Relaxed surfaces of Sc2Hf2N3 (C2/m)

Miller indices refer to the conventional cell with roughly a = 10.7 Å, b = 3.2 Å, c = 5.6 Å, beta = 100.5°. A slab's termination, or an adsorbate's site, needn't be the most stable one. Unless it was free, the lattice is the bulk crystal's, which may come from another functional.

A (001) slab (4 Hf, 6 N and 4 Sc atoms), relaxed in r2SCAN:
14
Lattice="3.1987 0 0 1.5993 5.3288 0 0 0 24.4398" pbc="T T F"
Sc 3.199 2.061 7.569
N 1.599 3.389 8.209
Hf 3.199 4.859 8.844
N 3.199 0.996 9.492
Hf 1.599 2.425 10.185
N 3.199 3.913 10.818
Sc 1.599 5.268 11.493
Sc 3.199 3.122 12.946
N 1.599 4.477 13.622
Hf 1.599 0.636 14.255
N 3.199 2.065 14.947
Hf 1.599 3.531 15.595
N 3.199 5.001 16.23
Sc 3.199 1 16.871

A (001) slab with O added as an adsorbate (8 Hf, 12 N, 1 O and 8 Sc atoms), relaxed in r2SCAN with the first 16 atoms held:
29
Lattice="1.5993 5.3288 0 -6.3974 0 0 0 0 24.4398" pbc="T T F"
Sc -3.199 2.061 6.319
Sc 0 2.061 6.319
N -4.798 3.389 6.959
N -1.599 3.389 6.959
Hf -3.199 4.859 7.594
Hf 0 4.859 7.594
N -3.199 0.996 8.242
N 0 0.996 8.242
Hf -4.798 2.425 8.935
Hf -1.599 2.425 8.935
N -3.199 3.913 9.568
N 0 3.913 9.568
Sc -4.798 5.268 10.243
Sc -1.599 5.268 10.243
Sc -3.199 3.122 11.696
Sc 0 3.122 11.696
N -4.803 4.482 12.382
N -1.595 4.483 12.371
Hf -4.805 0.61 12.967
Hf -1.593 0.622 13
N -3.209 2.063 13.708
N 0.01 2.073 13.709
Hf -1.591 3.564 14.331
Hf -4.81 3.521 14.445
N -3.198 4.992 14.956
N 0.001 4.972 14.994
Sc -3.248 1.074 15.638
Sc 0.048 1.076 15.634
O -4.796 2.281 16.157

A (001) slab with H added as an adsorbate (1 H, 8 Hf, 12 N and 8 Sc atoms), relaxed in r2SCAN with the first 16 atoms held:
29
Lattice="1.5993 5.3288 0 -6.3974 0 0 0 0 24.4398" pbc="T T F"
Sc -3.199 2.061 6.319
Sc 0 2.061 6.319
N -4.798 3.389 6.959
N -1.599 3.389 6.959
Hf -3.199 4.859 7.594
Hf 0 4.859 7.594
N -3.199 0.996 8.242
N 0 0.996 8.242
Hf -4.798 2.425 8.935
Hf -1.599 2.425 8.935
N -3.199 3.913 9.568
N 0 3.913 9.568
Sc -4.798 5.268 10.243
Sc -1.599 5.268 10.243
Sc -3.199 3.122 11.696
Sc 0 3.122 11.696
N -4.797 4.48 12.369
N -1.601 4.489 12.353
Hf -4.797 0.623 12.992
Hf -1.601 0.623 12.991
N -3.191 2.066 13.704
N -0.008 2.06 13.708
Hf -4.796 3.534 14.347
Hf -1.605 3.537 14.325
N -3.197 4.968 15.01
N -0.002 4.998 14.989
Sc -3.216 1.002 15.594
Sc 0.015 1.003 15.599
H -1.6 2.29 16.057

A (001) slab with N added as an adsorbate (8 Hf, 13 N and 8 Sc atoms), relaxed in r2SCAN with the first 16 atoms held:
29
Lattice="1.5993 5.3288 0 -6.3974 0 0 0 0 24.4398" pbc="T T F"
Sc -3.199 2.061 6.319
Sc 0 2.061 6.319
N -4.798 3.389 6.959
N -1.599 3.389 6.959
Hf -3.199 4.859 7.594
Hf 0 4.859 7.594
N -3.199 0.996 8.242
N 0 0.996 8.242
Hf -4.798 2.425 8.935
Hf -1.599 2.425 8.935
N -3.199 3.913 9.568
N 0 3.913 9.568
Sc -4.798 5.268 10.243
Sc -1.599 5.268 10.243
Sc -3.199 3.122 11.696
Sc 0 3.122 11.696
N -4.807 4.497 12.366
N -1.592 4.471 12.386
Hf -4.807 0.595 12.982
Hf -1.586 0.602 13.047
N -3.203 2.051 13.7
N 0.002 2.062 13.703
Hf -1.594 3.557 14.333
Hf -4.808 3.462 14.556
N -3.191 4.973 14.944
N -0.013 4.947 14.983
Sc -3.277 1.054 15.687
Sc 0.083 1.052 15.69
N -4.796 2.264 16.2

A (001) slab with O added as an adsorbate (12 Hf, 18 N, 1 O and 12 Sc atoms), relaxed in RPBE with the first 21 atoms held:
43
Lattice="4.8476 5.3818 0 -4.8476 5.3818 0 0 0 24.5578" pbc="T T F"
Sc 0 2.071 6.331
Sc -1.616 7.452 6.331
Sc 1.616 7.452 6.331
N -1.616 3.407 6.953
N 1.616 3.407 6.953
N 0 8.789 6.953
Hf -3.232 4.887 7.622
Hf 0 4.887 7.622
Hf 3.232 4.887 7.622
N 0 0.991 8.27
N -1.616 6.373 8.27
N 1.616 6.373 8.27
Hf -1.616 2.433 8.959
Hf 1.616 2.433 8.959
Hf 0 7.815 8.959
N -3.232 3.933 9.616
N 0 3.933 9.616
N 3.232 3.933 9.616
Sc -1.616 5.301 10.292
Sc 1.616 5.301 10.292
Sc 0 10.683 10.292
Sc 0.006 3.132 11.77
Sc -1.622 8.514 11.77
Sc 1.616 8.5 11.756
N -1.613 4.494 12.44
N -0.003 9.875 12.44
N 1.616 4.505 12.451
Hf -3.232 5.98 13.055
Hf 0.012 5.982 13.105
Hf 3.22 5.982 13.105
N 0.005 2.055 13.8
N -1.621 7.436 13.8
N 1.616 7.44 13.789
Hf -1.626 3.563 14.427
Hf 0.01 8.945 14.427
Hf 1.616 3.512 14.529
N -3.232 5.036 15.059
N 0.013 5 15.119
N 3.219 5 15.118
Sc 0.071 1.051 15.741
Sc -1.687 6.432 15.741
Sc 1.616 6.352 15.729
O 1.616 2.267 16.306

A (001) slab with N added as an adsorbate (12 Hf, 19 N and 12 Sc atoms), relaxed in RPBE with the first 21 atoms held:
43
Lattice="4.8476 5.3818 0 -4.8476 5.3818 0 0 0 24.5578" pbc="T T F"
Sc 0 2.071 6.331
Sc -1.616 7.452 6.331
Sc 1.616 7.452 6.331
N -1.616 3.407 6.953
N 1.616 3.407 6.953
N 0 8.789 6.953
Hf -3.232 4.887 7.622
Hf 0 4.887 7.622
Hf 3.232 4.887 7.622
N 0 0.991 8.27
N -1.616 6.373 8.27
N 1.616 6.373 8.27
Hf -1.616 2.433 8.959
Hf 1.616 2.433 8.959
Hf 0 7.815 8.959
N -3.232 3.933 9.616
N 0 3.933 9.616
N 3.232 3.933 9.616
Sc -1.616 5.301 10.292
Sc 1.616 5.301 10.292
Sc 0 10.683 10.292
Sc 0.011 3.127 11.77
Sc -1.627 8.509 11.77
Sc 1.616 8.497 11.753
N 1.616 4.513 12.44
N -1.612 4.484 12.45
N -0.004 9.866 12.45
Hf -3.232 5.966 13.069
Hf 0.01 5.963 13.12
Hf 3.222 5.963 13.12
N -0.003 2.044 13.799
N -1.613 7.425 13.799
N 1.616 7.428 13.795
Hf -1.631 3.553 14.435
Hf 0.015 8.934 14.435
Hf 1.616 3.445 14.637
N -3.232 4.997 15.06
N 0.02 4.996 15.1
N 3.211 4.996 15.101
Sc 1.615 6.33 15.737
Sc 0.093 1.038 15.802
Sc -1.709 6.42 15.802
N 1.616 2.253 16.326

A (001) slab with S added as an adsorbate (12 Hf, 18 N, 1 S and 12 Sc atoms), relaxed in RPBE with the first 21 atoms held:
43
Lattice="4.8476 5.3818 0 -4.8476 5.3818 0 0 0 24.5578" pbc="T T F"
Sc 0 2.071 6.331
Sc -1.616 7.452 6.331
Sc 1.616 7.452 6.331
N -1.616 3.407 6.953
N 1.616 3.407 6.953
N 0 8.789 6.953
Hf -3.232 4.887 7.622
Hf 0 4.887 7.622
Hf 3.232 4.887 7.622
N 0 0.991 8.27
N -1.616 6.373 8.27
N 1.616 6.373 8.27
Hf -1.616 2.433 8.959
Hf 1.616 2.433 8.959
Hf 0 7.815 8.959
N -3.232 3.933 9.616
N 0 3.933 9.616
N 3.232 3.933 9.616
Sc -1.616 5.301 10.292
Sc 1.616 5.301 10.292
Sc 0 10.683 10.292
Sc 0.008 3.127 11.77
Sc -1.624 8.508 11.77
Sc 1.616 8.501 11.758
N -1.617 4.49 12.44
N 1.616 4.507 12.438
N 0.001 9.872 12.44
Hf -3.232 5.99 13.092
Hf 0.005 5.984 13.106
Hf 3.226 5.984 13.106
N 0.007 2.048 13.816
N -1.623 7.43 13.816
N 1.616 7.428 13.783
Hf -1.624 3.542 14.419
Hf 0.008 8.924 14.419
Hf 1.616 3.529 14.486
N -3.232 5.015 15.074
N 0.008 5 15.102
N 3.223 5 15.102
Sc 1.616 6.324 15.736
Sc 0.02 0.968 15.753
Sc -1.637 6.349 15.753
S 1.616 2.476 16.967
